Relaxed crystal structures

Li7BiSe2 (Immm), relaxed in r2SCAN:
{"group": "Immm", "cell": {"a": 4.537, "b": 13.197, "c": 6.224}, "sites": [["Bi", "2a", 0, 0, 0], ["Se", "4g", 0, 0.3403, 0], ["Li", "4j", 0.5, 0, 0.2338], ["Li", "8l", 0, 0.1796, 0.2402], ["Li", "2c", 0.5, 0.5, 0]]}

Li7BiSe2 (P63/mmc), relaxed in r2SCAN:
{"group": "P6_3/mmc", "cell": {"a": 4.502, "c": 22.154}, "sites": [["Bi", "2b", 0, 0, 0.25], ["Se", "4f", "1/3", "2/3", 0.0758], ["Li", "2d", "1/3", "2/3", 0.75], ["Li", "4e", 0, 0, 0.115], ["Li", "4f", "1/3", "2/3", 0.189], ["Li", "4f", "1/3", "2/3", 0.9601]]}

Li7BiSe2 (I4/mmm), relaxed in r2SCAN:
{"group": "I4/mmm", "cell": {"a": 4.377, "c": 19.188}, "sites": [["Bi", "2a", 0, 0, 0], ["Se", "4e", 0, 0, 0.3266], ["Li", "2b", 0, 0, 0.5], ["Li", "4d", 0, 0.5, 0.25], ["Li", "8g", 0, 0.5, 0.0977]]}

Li7BiSe2 (C2/m), relaxed in r2SCAN:
{"group": "C2/m", "cell": {"a": 19.14, "b": 6.18, "c": 9.911, "beta": 108.92}, "sites": [["Bi", "2a", 0, 0, 0], ["Bi", "4i", 0.5574, 0, 0.3216], ["Se", "4i", 0.3247, 0, 0.0042], ["Se", "4i", 0.8838, 0, 0.3384], ["Se", "4i", 0.2209, 0, 0.3314], ["Li", "2b", 0, 0.5, 0], ["Li", "4i", 0.0641, 0, 0.3092], ["Li", "8j", 0.9302, 0.2507, 0.171], ["Li", "8j", 0.1269, 0.2561, 0.1579], ["Li", "8j", 0.7781, 0.249, 0.1684], ["Li", "8j", 0.1738, 0.2569, 0.5118], ["Li", "4h", 0, 0.2572, 0.5]]}

Li7BiSe2 (Ibam), relaxed in r2SCAN:
{"group": "Ibam", "cell": {"a": 18.809, "b": 12.638, "c": 6.213}, "sites": [["Bi", "8j", 0.0856, 0.1307, 0], ["Se", "8j", 0.2496, 0.8751, 0], ["Se", "8j", 0.9142, 0.3826, 0], ["Li", "8j", 0.0808, 0.8813, 0], ["Li", "4a", 0, 0, 0.25], ["Li", "4b", 0.5, 0, 0.25], ["Li", "8f", 0.1798, 0, 0.25], ["Li", "8f", 0.3351, 0, 0.25], ["Li", "8g", 0, 0.2722, 0.25], ["Li", "16k", 0.1722, 0.2626, 0.2489]]}

La3BiSe3 (P213), relaxed in r2SCAN:
{"group": "P2_13", "cell": {"a": 9.343}, "sites": [["La", "12b", 0.3787, 0.002, 0.245], ["Bi", "4a", 0.0765, 0.0765, 0.0765], ["Se", "4a", 0.3251, 0.3251, 0.3251], ["Se", "4a", 0.572, 0.572, 0.572], ["Se", "4a", 0.8193, 0.8193, 0.8193]]}

Ac3BiSe3 (R3c), relaxed in r2SCAN:
{"group": "R3c", "cell": {"a": 13.512, "c": 8.486}, "sites": [["Ac", "18b", 0.8304, 0.0439, 0.4167], ["Bi", "6a", 0, 0, 0.1565], ["Se", "18b", 0.8855, 0.2646, 0.6186]]}

Li7BiSe2 (Ibam), relaxed in r2SCANh:
{"group": "Ibam", "cell": {"a": 18.769, "b": 12.613, "c": 6.204}, "sites": [["Bi", "8j", 0.0855, 0.1307, 0], ["Se", "8j", 0.2495, 0.8751, 0], ["Se", "8j", 0.9142, 0.3826, 0], ["Li", "8j", 0.0811, 0.8812, 0], ["Li", "4a", 0, 0, 0.25], ["Li", "4b", 0.5, 0, 0.25], ["Li", "8f", 0.1797, 0, 0.25], ["Li", "8f", 0.335, 0, 0.25], ["Li", "8g", 0, 0.2721, 0.25], ["Li", "16k", 0.1722, 0.2626, 0.2488]]}
